Relaxed structures from a DFT study of these cases:
- atomic B on the Rh(111) surface; 1.8 B atoms/nm²
- subsurface interstitial B under the Rh(111) surface; 1.8 B atoms/nm²
- inward diffusion of B at the Rh(111) surface; 1.8 B atoms/nm²
- outward diffusion of B at the Rh(111) surface; 1.8 B atoms/nm²
- the transition state for diffusion of B into the Rh(111) surface; 1.8 B atoms/nm²

They can include metastable forms, forms that only their symmetry keeps from distorting, and reference structures, such as a clean host or a free molecule. Many lattices were held, and may come from another functional. Learned potentials proposed many of the starting structures, and made any amorphous part.

A slab (1 B and 54 Rh atoms), relaxed in rev-vdW-DF2 with the first 18 atoms held:
55
Lattice="8.0755 0 0 -4.0377 6.9936 0 0 0 24.5" pbc="T T F"
Rh 1.346 0.777 5.5
Rh 4.038 0.777 5.5
Rh 6.73 0.777 5.5
Rh 0 3.108 5.5
Rh 2.692 3.108 5.5
Rh 5.384 3.108 5.5
Rh -1.346 5.439 5.5
Rh 1.346 5.439 5.5
Rh 4.038 5.439 5.5
Rh 0 0 7.698
Rh 2.692 0 7.698
Rh 5.384 0 7.698
Rh -1.346 2.331 7.698
Rh 1.346 2.331 7.698
Rh 4.038 2.331 7.698
Rh -2.692 4.662 7.698
Rh 0 4.662 7.698
Rh 2.692 4.662 7.698
Rh 0 1.554 9.873
Rh 2.688 1.556 9.879
Rh 5.388 1.556 9.879
Rh -1.345 3.885 9.873
Rh 1.346 3.885 9.873
Rh 4.038 3.887 9.876
Rh -2.693 6.215 9.876
Rh 0 6.212 9.879
Rh 2.694 6.215 9.876
Rh 4.038 0.777 12.04
Rh 1.344 0.776 12.089
Rh 6.732 0.776 12.089
Rh 0 3.108 12.085
Rh 2.692 3.11 12.089
Rh 5.384 3.11 12.088
Rh -1.347 5.438 12.089
Rh 1.348 5.438 12.089
Rh 4.038 5.439 12.096
Rh 2.7 0.005 14.248
Rh 5.376 0.005 14.248
Rh 4.038 2.322 14.247
Rh 1.348 2.331 14.273
Rh 6.729 2.331 14.273
Rh 0.001 4.664 14.273
Rh 2.699 4.666 14.285
Rh 5.377 4.666 14.285
Rh 4.038 6.986 14.284
Rh 0 1.581 16.434
Rh 2.69 1.555 16.413
Rh 5.386 1.555 16.413
Rh -1.322 3.871 16.434
Rh 1.322 3.872 16.434
Rh 0 6.214 16.413
Rh 4.038 3.807 16.521
Rh -2.624 6.256 16.521
Rh 2.624 6.255 16.521
B 4.038 5.439 17.635

A slab (1 B and 54 Rh atoms), relaxed in rev-vdW-DF2 with the first 18 atoms held:
55
Lattice="8.0755 0 0 -4.0377 6.9936 0 0 0 24.5" pbc="T T F"
Rh 1.346 0.777 5.5
Rh 4.038 0.777 5.5
Rh 6.73 0.777 5.5
Rh 0 3.108 5.5
Rh 2.692 3.108 5.5
Rh 5.384 3.108 5.5
Rh -1.346 5.439 5.5
Rh 1.346 5.439 5.5
Rh 4.038 5.439 5.5
Rh 0 0 7.698
Rh 2.692 0 7.698
Rh 5.384 0 7.698
Rh -1.346 2.331 7.698
Rh 1.346 2.331 7.698
Rh 4.038 2.331 7.698
Rh -2.692 4.662 7.698
Rh 0 4.662 7.698
Rh 2.692 4.662 7.698
Rh 0 1.554 9.879
Rh 2.691 1.555 9.872
Rh 5.384 1.555 9.872
Rh -1.346 3.886 9.879
Rh 1.346 3.886 9.879
Rh 4.038 3.888 9.875
Rh -2.694 6.215 9.875
Rh 0 6.216 9.872
Rh 2.694 6.215 9.875
Rh 1.343 0.786 12.079
Rh 4.038 0.777 12.066
Rh 6.732 0.786 12.079
Rh 0 3.108 12.105
Rh 2.682 3.106 12.079
Rh 5.393 3.106 12.079
Rh -1.339 5.432 12.079
Rh 1.339 5.432 12.079
Rh 4.038 5.439 12.089
Rh 4.037 2.397 14.23
Rh -1.404 6.96 14.23
Rh 1.403 6.96 14.23
Rh 0 0.002 14.287
Rh 1.346 2.331 14.298
Rh 6.729 2.331 14.298
Rh -2.69 4.661 14.287
Rh 0 4.663 14.298
Rh 2.69 4.661 14.287
B 4.038 0.777 15.535
Rh 0 1.527 16.435
Rh -1.37 3.899 16.435
Rh 1.369 3.899 16.435
Rh 4.038 3.894 16.456
Rh -2.699 6.212 16.456
Rh 2.699 6.212 16.456
Rh 2.579 1.619 16.657
Rh 5.496 1.619 16.657
Rh 0 6.087 16.657

A slab (1 B and 54 Rh atoms), relaxed in rev-vdW-DF2 with the first 18 atoms held:
55
Lattice="8.0755 0 0 -4.0377 6.9936 0 0 0 24.5" pbc="T T F"
Rh 1.346 0.777 5.5
Rh 4.038 0.777 5.5
Rh 6.73 0.777 5.5
Rh 0 3.108 5.5
Rh 2.692 3.108 5.5
Rh 5.384 3.108 5.5
Rh -1.346 5.439 5.5
Rh 1.346 5.439 5.5
Rh 4.038 5.439 5.5
Rh 0 0 7.698
Rh 2.692 0 7.698
Rh 5.384 0 7.698
Rh -1.346 2.331 7.698
Rh 1.346 2.331 7.698
Rh 4.038 2.331 7.698
Rh -2.692 4.662 7.698
Rh 0 4.662 7.698
Rh 2.692 4.662 7.698
Rh 2.696 1.55 9.873
Rh 5.38 1.55 9.873
Rh 0 1.554 9.883
Rh -1.344 3.891 9.873
Rh 1.344 3.891 9.873
Rh 4.038 3.885 9.859
Rh -2.686 6.215 9.873
Rh 0 6.217 9.877
Rh 2.686 6.215 9.873
Rh 2.607 3.059 12.036
Rh 5.468 3.059 12.036
Rh 4.038 5.537 12.036
Rh 1.352 0.774 12.118
Rh 4.038 0.758 12.102
Rh 6.724 0.774 12.118
Rh 0 3.115 12.118
Rh -1.329 5.449 12.102
Rh 1.329 5.449 12.102
B 4.038 3.885 13.217
Rh 0 0.012 14.325
Rh 2.687 0.003 14.308
Rh 5.389 0.003 14.308
Rh -1.335 2.324 14.325
Rh 1.335 2.324 14.325
Rh 0 4.656 14.308
Rh 4.038 2.239 14.416
Rh -2.612 4.708 14.416
Rh 2.612 4.708 14.416
Rh 2.67 1.55 16.516
Rh 5.406 1.55 16.516
Rh 0 1.554 16.505
Rh -1.331 3.868 16.516
Rh 1.332 3.869 16.516
Rh 4.038 3.885 16.538
Rh -2.699 6.237 16.516
Rh 0 6.216 16.475
Rh 2.699 6.237 16.516

A slab (1 B and 54 Rh atoms), relaxed in rev-vdW-DF2 with the first 18 atoms held:
55
Lattice="8.0755 0 0 -4.0377 6.9936 0 0 0 24.5" pbc="T T F"
Rh 1.346 0.777 5.5
Rh 4.038 0.777 5.5
Rh 6.73 0.777 5.5
Rh 0 3.108 5.5
Rh 2.692 3.108 5.5
Rh 5.384 3.108 5.5
Rh -1.346 5.439 5.5
Rh 1.346 5.439 5.5
Rh 4.038 5.439 5.5
Rh 0 0 7.698
Rh 2.692 0 7.698
Rh 5.384 0 7.698
Rh -1.346 2.331 7.698
Rh 1.346 2.331 7.698
Rh 4.038 2.331 7.698
Rh -2.692 4.662 7.698
Rh 0 4.662 7.698
Rh 2.692 4.662 7.698
Rh -0.006 1.557 9.856
Rh 2.696 1.555 9.875
Rh 5.379 1.554 9.874
Rh -1.348 3.889 9.874
Rh 1.35 3.889 9.879
Rh 4.038 3.885 9.876
Rh -2.69 6.212 9.875
Rh 0.003 6.215 9.883
Rh 2.691 6.211 9.879
Rh 1.32 0.792 12.037
Rh 4.04 0.782 12.083
Rh 6.739 0.785 12.061
Rh -0.002 3.095 12.06
Rh 2.692 3.107 12.099
Rh 5.389 3.105 12.096
Rh -1.349 5.435 12.083
Rh 1.348 5.438 12.1
Rh 4.039 5.439 12.099
Rh 2.652 0.023 14.23
Rh 8.069 0.004 14.27
Rh -1.332 2.323 14.282
Rh 1.34 2.334 14.27
Rh 4.052 2.328 14.292
Rh -2.681 4.652 14.292
Rh 0.011 4.659 14.298
Rh 2.704 4.655 14.294
Rh 1.353 6.985 14.3
B -0.156 6.3 15.647
Rh 0.034 1.535 16.421
Rh 4.087 3.858 16.445
Rh 2.721 1.536 16.456
Rh 5.4 1.535 16.484
Rh -1.32 3.882 16.483
Rh 1.399 3.861 16.487
Rh -2.661 6.202 16.455
Rh 2.74 6.183 16.486
Rh 0.258 6.073 17.449

A slab (1 B and 54 Rh atoms), relaxed in rev-vdW-DF2 with the first 18 atoms held:
55
Lattice="8.0755 0 0 -4.0377 6.9936 0 0 0 24.5" pbc="T T F"
Rh 1.346 0.777 5.5
Rh 4.038 0.777 5.5
Rh 6.73 0.777 5.5
Rh 0 3.108 5.5
Rh 2.692 3.108 5.5
Rh 5.384 3.108 5.5
Rh -1.346 5.439 5.5
Rh 1.346 5.439 5.5
Rh 4.038 5.439 5.5
Rh 0 0 7.698
Rh 2.692 0 7.698
Rh 5.384 0 7.698
Rh -1.346 2.331 7.698
Rh 1.346 2.331 7.698
Rh 4.038 2.331 7.698
Rh -2.692 4.662 7.698
Rh 0 4.662 7.698
Rh 2.692 4.662 7.698
Rh 0.002 1.553 9.879
Rh 2.692 1.554 9.874
Rh 5.382 1.553 9.88
Rh -1.346 3.887 9.88
Rh 1.348 3.887 9.873
Rh 4.035 3.887 9.872
Rh -2.692 6.217 9.874
Rh 0 6.217 9.875
Rh 2.692 6.214 9.873
Rh 1.346 0.777 12.088
Rh 4.037 0.777 12.087
Rh 6.73 0.778 12.076
Rh -0.001 3.108 12.076
Rh 2.692 3.109 12.086
Rh 5.384 3.108 12.076
Rh -1.346 5.44 12.087
Rh 1.346 5.439 12.087
Rh 4.037 5.439 12.086
Rh 0.006 0.002 14.268
Rh 2.69 0.001 14.28
Rh 5.378 0.003 14.266
Rh -1.345 2.331 14.272
Rh 1.348 2.325 14.268
Rh 4.037 2.325 14.267
Rh -2.686 4.666 14.267
Rh -0.006 4.666 14.266
Rh 2.692 4.662 14.271
Rh -0.02 1.566 16.42
Rh 5.403 1.565 16.418
Rh -1.346 3.863 16.418
Rh 1.336 3.88 16.431
Rh 4.048 3.88 16.433
Rh 2.692 6.227 16.431
Rh 2.692 1.647 16.479
Rh -2.773 6.17 16.479
Rh 0.08 6.17 16.475
B 2.692 0 17.568

A slab (1 B and 54 Rh atoms), relaxed in rev-vdW-DF2 with the first 18 atoms held:
55
Lattice="8.0755 0 0 -4.0377 6.9936 0 0 0 24.5" pbc="T T F"
Rh 1.346 0.777 5.5
Rh 4.038 0.777 5.5
Rh 6.73 0.777 5.5
Rh 0 3.108 5.5
Rh 2.692 3.108 5.5
Rh 5.384 3.108 5.5
Rh -1.346 5.439 5.5
Rh 1.346 5.439 5.5
Rh 4.038 5.439 5.5
Rh 0 0 7.698
Rh 2.692 0 7.698
Rh 5.384 0 7.698
Rh -1.346 2.331 7.698
Rh 1.346 2.331 7.698
Rh 4.038 2.331 7.698
Rh -2.692 4.662 7.698
Rh 0 4.662 7.698
Rh 2.692 4.662 7.698
Rh 0 1.554 9.851
Rh 2.697 1.555 9.876
Rh 5.379 1.555 9.876
Rh -1.35 3.889 9.876
Rh 1.35 3.889 9.876
Rh 4.038 3.885 9.877
Rh -2.69 6.212 9.876
Rh 0 6.217 9.884
Rh 2.69 6.212 9.876
Rh 1.328 0.787 12.049
Rh 6.747 0.787 12.049
Rh 0 3.088 12.049
Rh 4.038 0.782 12.088
Rh 2.69 3.107 12.1
Rh 5.385 3.107 12.1
Rh -1.35 5.437 12.088
Rh 1.35 5.437 12.087
Rh 4.038 5.441 12.1
Rh 0 0.007 14.276
Rh 2.669 0.013 14.272
Rh 5.406 0.013 14.272
Rh -1.34 2.327 14.276
Rh 1.339 2.327 14.276
Rh 4.037 2.333 14.298
Rh -0.001 4.635 14.272
Rh 2.693 4.661 14.298
Rh 5.381 4.661 14.298
B 0.001 6.215 15.593
Rh 0 1.554 16.42
Rh 4.037 3.886 16.445
Rh 2.699 1.556 16.482
Rh 5.376 1.556 16.481
Rh -1.351 3.892 16.482
Rh 1.351 3.892 16.481
Rh -2.69 6.209 16.482
Rh 2.689 6.209 16.481
Rh -0.001 6.219 17.444
